Relaxed surfaces of NiBe7Zn4 (R-3m)

Miller indices refer to the conventional cell with roughly a = 4.4 Å, c = 21.5 Å. A slab's termination, or an adsorbate's site, needn't be the most stable one. Unless it was free, the lattice is the bulk crystal's, which may come from another functional.

A (0001) slab (7 Be, 1 Ni and 4 Zn atoms), relaxed in RPBE with the first 6 atoms held:
12
Lattice="4.4398 0 0 -2.2199 3.8449 0 0 0 19.9536" pbc="T T F"
Be 0 1.274 9.238
Be -1.116 3.208 9.238
Be 1.116 3.208 9.238
Zn 2.22 1.282 10.626
Ni 0 0 11.101
Zn 0 2.563 11.575
Zn 0 0 7.016
Be 0 2.563 7.42
Zn 2.22 1.282 7.639
Be 1.142 0.659 12.878
Be 3.298 0.659 12.878
Be 2.22 2.526 12.878

A (0001) slab (7 Be, 1 Ni and 4 Zn atoms), relaxed in RPBE with the first 6 atoms held:
12
Lattice="4.4398 0 0 -2.2199 3.8449 0 0 0 19.9536" pbc="T T F"
Zn 0 0 5.766
Be 0 2.563 6.17
Zn 2.22 1.282 6.389
Be 0 1.274 7.988
Be -1.116 3.208 7.988
Be 1.116 3.208 7.988
Zn 2.22 1.282 9.314
Ni 0 0 9.807
Zn 0 2.563 10.517
Be 1.142 0.659 11.605
Be 3.298 0.659 11.605
Be 2.22 2.526 11.605

A (0001) slab (7 Be, 1 Ni and 4 Zn atoms), relaxed in RPBE with the first 6 atoms held:
12
Lattice="4.4398 0 0 -2.2199 3.8449 0 0 0 19.9536" pbc="T T F"
Be 1.142 0.659 5.826
Be 3.298 0.659 5.826
Be 2.22 2.526 5.826
Zn 0 2.563 7.129
Ni 0 0 7.603
Zn 2.22 1.282 8.077
Be 0 1.3 9.442
Be -1.094 3.195 9.442
Be 1.094 3.195 9.442
Zn 2.22 1.282 11.044
Be 0 2.563 11.268
Zn 0 0 11.664

A (0001) slab with Cl added as an adsorbate (21 Be, 1 Cl, 3 Ni and 12 Zn atoms), relaxed in RPBE with the first 18 atoms held:
37
Lattice="0 7.6899 0 -6.6596 3.8449 0 0 0 19.9536" pbc="T T F"
Zn 0 0 5.766
Zn -2.22 3.845 5.766
Zn -4.44 7.69 5.766
Be -4.44 2.563 6.17
Be 0 2.563 6.17
Be -2.22 6.408 6.17
Zn -2.22 1.282 6.389
Zn -4.44 5.127 6.389
Zn 0 5.127 6.389
Be 0 1.274 7.988
Be -5.556 3.208 7.988
Be -3.323 3.208 7.988
Be -1.116 3.208 7.988
Be -2.22 5.119 7.988
Be -5.543 7.053 7.988
Be -3.336 7.053 7.988
Be -1.104 7.053 7.988
Be -4.44 8.964 7.988
Zn -2.22 1.283 9.311
Zn -4.439 5.126 9.311
Zn -0.001 5.126 9.311
Ni 0 0 9.789
Ni -4.44 7.69 9.789
Ni -2.22 3.845 9.877
Zn -4.419 2.575 10.504
Zn -0.021 2.575 10.504
Zn -2.22 6.384 10.504
Be -5.548 4.529 11.593
Be -4.477 6.385 11.593
Be -3.292 8.31 11.593
Be -1.148 8.31 11.593
Be -5.551 8.374 11.593
Be -6.623 10.23 11.593
Be -2.22 2.515 11.734
Be -3.371 4.51 11.734
Be -1.068 4.51 11.734
Cl -2.22 3.845 13.44

A (0001) slab with Cl added as an adsorbate (21 Be, 1 Cl, 3 Ni and 12 Zn atoms), relaxed in RPBE with the first 18 atoms held:
37
Lattice="0 7.6899 0 -6.6596 3.8449 0 0 0 19.9536" pbc="T T F"
Zn 0 0 5.766
Zn -2.22 3.845 5.766
Zn -4.44 7.69 5.766
Be -4.44 2.563 6.17
Be 0 2.563 6.17
Be -2.22 6.408 6.17
Zn -2.22 1.282 6.389
Zn -4.44 5.127 6.389
Zn 0 5.127 6.389
Be 0 1.274 7.988
Be -5.556 3.208 7.988
Be -3.323 3.208 7.988
Be -1.116 3.208 7.988
Be -2.22 5.119 7.988
Be -5.543 7.053 7.988
Be -3.336 7.053 7.988
Be -1.104 7.053 7.988
Be -4.44 8.964 7.988
Zn -4.44 5.127 9.317
Zn 0 5.127 9.317
Zn -2.22 1.282 9.425
Ni -6.636 3.831 9.794
Ni -2.22 3.872 9.794
Ni -4.464 7.676 9.794
Zn -4.427 2.556 10.492
Zn -0.013 2.556 10.492
Zn -2.22 6.423 10.492
Be -1.059 0.612 11.627
Be -2.22 2.622 11.627
Be -5.482 4.471 11.599
Be -3.351 4.552 11.599
Be -1.089 4.552 11.599
Be -4.487 6.357 11.599
Be -5.618 8.316 11.599
Be -3.381 8.301 11.627
Be -6.612 10.202 11.599
Cl -2.22 1.282 13.275

A (0001) slab with OH added as an adsorbate (21 Be, 1 H, 3 Ni, 1 O and 12 Zn atoms), relaxed in RPBE with the first 18 atoms held:
38
Lattice="0 7.6899 0 -6.6596 3.8449 0 0 0 19.9536" pbc="T T F"
Zn 0 0 5.766
Zn -2.22 3.845 5.766
Zn -4.44 7.69 5.766
Be -4.44 2.563 6.17
Be 0 2.563 6.17
Be -2.22 6.408 6.17
Zn -2.22 1.282 6.389
Zn -4.44 5.127 6.389
Zn 0 5.127 6.389
Be 0 1.274 7.988
Be -5.556 3.208 7.988
Be -3.323 3.208 7.988
Be -1.116 3.208 7.988
Be -2.22 5.119 7.988
Be -5.543 7.053 7.988
Be -3.336 7.053 7.988
Be -1.104 7.053 7.988
Be -4.44 8.964 7.988
Zn -2.218 1.282 9.321
Zn -4.44 5.125 9.321
Zn -0.002 5.128 9.321
Ni 0 0 9.799
Ni -2.22 3.845 9.799
Ni -4.44 7.69 9.853
Zn -6.642 6.419 10.49
Zn -2.238 6.419 10.49
Zn -4.44 10.233 10.49
Be -1.111 0.683 11.618
Be -2.184 2.542 11.618
Be -5.513 4.466 11.619
Be -3.367 4.466 11.618
Be -1.109 4.528 11.618
Be -0.036 6.387 11.619
Be -4.44 6.369 11.754
Be -5.584 8.351 11.753
Be -3.296 8.35 11.754
O -4.44 7.69 12.84
H -4.439 7.69 13.813

A (0001) slab with OH added as an adsorbate (21 Be, 1 H, 3 Ni, 1 O and 12 Zn atoms), relaxed in RPBE with the first 18 atoms held:
38
Lattice="0 7.6899 0 -6.6596 3.8449 0 0 0 19.9536" pbc="T T F"
Zn 0 0 5.766
Zn -2.22 3.845 5.766
Zn -4.44 7.69 5.766
Be -4.44 2.563 6.17
Be 0 2.563 6.17
Be -2.22 6.408 6.17
Zn -2.22 1.282 6.389
Zn -4.44 5.127 6.389
Zn 0 5.127 6.389
Be 0 1.274 7.988
Be -5.556 3.208 7.988
Be -3.323 3.208 7.988
Be -1.116 3.208 7.988
Be -2.22 5.119 7.988
Be -5.543 7.053 7.988
Be -3.336 7.053 7.988
Be -1.104 7.053 7.988
Be -4.44 8.964 7.988
Zn -2.22 1.282 9.349
Zn 0 5.127 9.349
Zn -4.44 5.127 9.369
Ni -2.218 3.844 9.805
Ni -4.44 7.692 9.805
Ni -0.001 7.689 9.806
Zn -4.44 2.571 10.457
Zn -6.653 6.404 10.457
Zn -2.227 6.404 10.457
Be -2.146 2.513 11.643
Be -1.03 4.447 11.643
Be -0.073 6.359 11.642
Be -1.19 8.292 11.642
Be -5.556 8.419 11.643
Be -3.324 8.419 11.643
Be -5.652 4.427 11.679
Be -3.227 4.426 11.679
Be -4.439 6.527 11.679
O -4.439 5.127 12.624
H -4.44 5.127 13.596
